Relaxed surfaces of PdAsSe (Pca21)

Miller indices refer to the conventional cell with roughly a = 6.1 Å, b = 6.1 Å, c = 6.1 Å. A slab's termination, or an adsorbate's site, needn't be the most stable one. Unless it was free, the lattice is the bulk crystal's, which may come from another functional.

A (010) slab with C added as an adsorbate (8 As, 1 C, 8 Pd and 8 Se atoms), relaxed in RPBE with the first 16 atoms held:
25
Lattice="6.2122 0 0 0 6.2346 0 0 0 25.0595" pbc="T T F"
Se 5.362 0.733 5.888
Se 2.256 2.384 5.888
Pd 3.002 0.012 6.723
Pd 6.108 3.106 6.723
As 3.733 3.813 7.235
As 0.627 5.539 7.235
As 3.964 0.751 8.976
As 0.858 2.366 8.976
Pd 0.114 0.038 9.678
Pd 3.221 3.08 9.678
Se 5.667 3.786 10.42
Se 2.561 5.566 10.42
Se 5.667 0.669 12.139
Se 2.561 2.448 12.139
Pd 0.114 3.155 12.882
Pd 3.221 6.197 12.882
As 3.998 3.868 13.593
As 0.855 5.461 13.611
As 0.956 2.17 15.144
As 3.836 0.652 15.295
Pd 3.163 3.119 15.856
Pd 6.193 6.159 15.877
C 0.143 2.73 16.677
Se 2.359 5.481 16.652
Se 5.248 4.035 17.183

A (010) slab with C added as an adsorbate (8 As, 1 C, 8 Pd and 8 Se atoms), relaxed in RPBE with the first 16 atoms held:
25
Lattice="6.2122 0 0 0 6.2346 0 0 0 25.0595" pbc="T T F"
Se 5.362 0.733 5.888
Se 2.256 2.384 5.888
Pd 3.002 0.012 6.723
Pd 6.108 3.106 6.723
As 3.733 3.813 7.235
As 0.627 5.539 7.235
As 3.964 0.751 8.976
As 0.858 2.366 8.976
Pd 0.114 0.038 9.678
Pd 3.221 3.08 9.678
Se 5.667 3.786 10.42
Se 2.561 5.566 10.42
Se 5.667 0.669 12.139
Se 2.561 2.448 12.139
Pd 0.114 3.155 12.882
Pd 3.221 6.197 12.882
As 3.996 3.864 13.603
As 0.85 5.499 13.672
As 1.066 2.138 14.992
As 3.807 0.586 15.353
Pd 3.175 3.06 15.889
Pd 6.179 0.021 16.022
C 0.024 2.21 16.529
Se 2.361 5.41 16.741
Se 5.263 3.563 17.24

A (010) slab (8 As, 8 Pd and 8 Se atoms), relaxed in RPBE with the first 16 atoms held:
24
Lattice="6.2122 0 0 0 6.2346 0 0 0 25.0595" pbc="T T F"
Se 5.362 0.733 5.888
Se 2.256 2.384 5.888
Pd 3.002 0.012 6.723
Pd 6.108 3.106 6.723
As 3.733 3.813 7.235
As 0.627 5.539 7.235
As 3.964 0.751 8.976
As 0.858 2.366 8.976
Pd 0.114 0.038 9.678
Pd 3.221 3.08 9.678
Se 5.667 3.786 10.42
Se 2.561 5.566 10.42
Se 5.667 0.669 12.139
Se 2.561 2.448 12.139
Pd 0.114 3.155 12.882
Pd 3.221 6.197 12.882
As 3.964 3.868 13.583
As 0.858 5.484 13.583
As 3.739 0.695 15.329
As 0.633 2.421 15.328
Pd 3.009 3.128 15.837
Pd 6.115 6.224 15.837
Se 5.368 3.85 16.675
Se 2.262 5.501 16.675

A (010) slab with CH3 added as an adsorbate (8 As, 1 C, 3 H, 8 Pd and 8 Se atoms), relaxed in RPBE with the first 16 atoms held:
28
Lattice="6.2122 0 0 0 6.2346 0 0 0 25.0595" pbc="T T F"
Se 5.362 0.733 5.888
Se 2.256 2.384 5.888
Pd 3.002 0.012 6.723
Pd 6.108 3.106 6.723
As 3.733 3.813 7.235
As 0.627 5.539 7.235
As 3.964 0.751 8.976
As 0.858 2.366 8.976
Pd 0.114 0.038 9.678
Pd 3.221 3.08 9.678
Se 5.667 3.786 10.42
Se 2.561 5.566 10.42
Se 5.667 0.669 12.139
Se 2.561 2.448 12.139
Pd 0.114 3.155 12.882
Pd 3.221 6.197 12.882
As 3.958 3.872 13.577
As 0.86 5.491 13.579
As 3.793 0.688 15.306
As 0.71 2.37 15.303
Pd 3.019 3.077 15.845
Pd 6.196 0.011 15.857
Se 5.384 3.854 16.714
Se 2.329 5.502 16.684
C 5.923 3.249 18.547
H 5.797 2.162 18.591
H 0.752 3.537 18.718
H 5.249 3.755 19.247

A (010) slab with CH3 added as an adsorbate (8 As, 1 C, 3 H, 8 Pd and 8 Se atoms), relaxed in RPBE with the first 16 atoms held:
28
Lattice="6.2122 0 0 0 6.2346 0 0 0 25.0595" pbc="T T F"
Se 5.362 0.733 5.888
Se 2.256 2.384 5.888
Pd 3.002 0.012 6.723
Pd 6.108 3.106 6.723
As 3.733 3.813 7.235
As 0.627 5.539 7.235
As 3.964 0.751 8.976
As 0.858 2.366 8.976
Pd 0.114 0.038 9.678
Pd 3.221 3.08 9.678
Se 5.667 3.786 10.42
Se 2.561 5.566 10.42
Se 5.667 0.669 12.139
Se 2.561 2.448 12.139
Pd 0.114 3.155 12.882
Pd 3.221 6.197 12.882
As 3.998 3.82 13.589
As 0.856 5.445 13.564
As 3.849 0.529 15.342
Pd 3.131 2.897 15.893
Pd 6.187 5.947 15.927
As 0.873 1.987 16.583
Se 2.356 5.237 16.626
Se 5.344 3.725 16.863
C 1.109 1.791 18.575
H 1.9 1.056 18.759
H 0.165 1.45 19.017
H 1.39 2.765 18.99

A (010) slab with CH3 added as an adsorbate (8 As, 1 C, 3 H, 8 Pd and 8 Se atoms), relaxed in RPBE with the first 16 atoms held:
28
Lattice="6.2122 0 0 0 6.2346 0 0 0 25.0595" pbc="T T F"
Se 5.362 0.733 5.888
Se 2.256 2.384 5.888
Pd 3.002 0.012 6.723
Pd 6.108 3.106 6.723
As 3.733 3.813 7.235
As 0.627 5.539 7.235
As 3.964 0.751 8.976
As 0.858 2.366 8.976
Pd 0.114 0.038 9.678
Pd 3.221 3.08 9.678
Se 5.667 3.786 10.42
Se 2.561 5.566 10.42
Se 5.667 0.669 12.139
Se 2.561 2.448 12.139
Pd 0.114 3.155 12.882
Pd 3.221 6.197 12.882
As 3.944 3.853 13.607
As 0.868 5.484 13.57
As 3.796 0.693 15.309
As 0.69 2.427 15.309
Pd 6.18 0.004 15.828
Pd 3.092 3.087 15.947
Se 2.312 5.517 16.636
Se 5.481 3.866 16.692
C 2.75 2.499 18.003
H 1.75 2.069 18.099
H 3.522 1.773 18.271
H 2.845 3.411 18.602
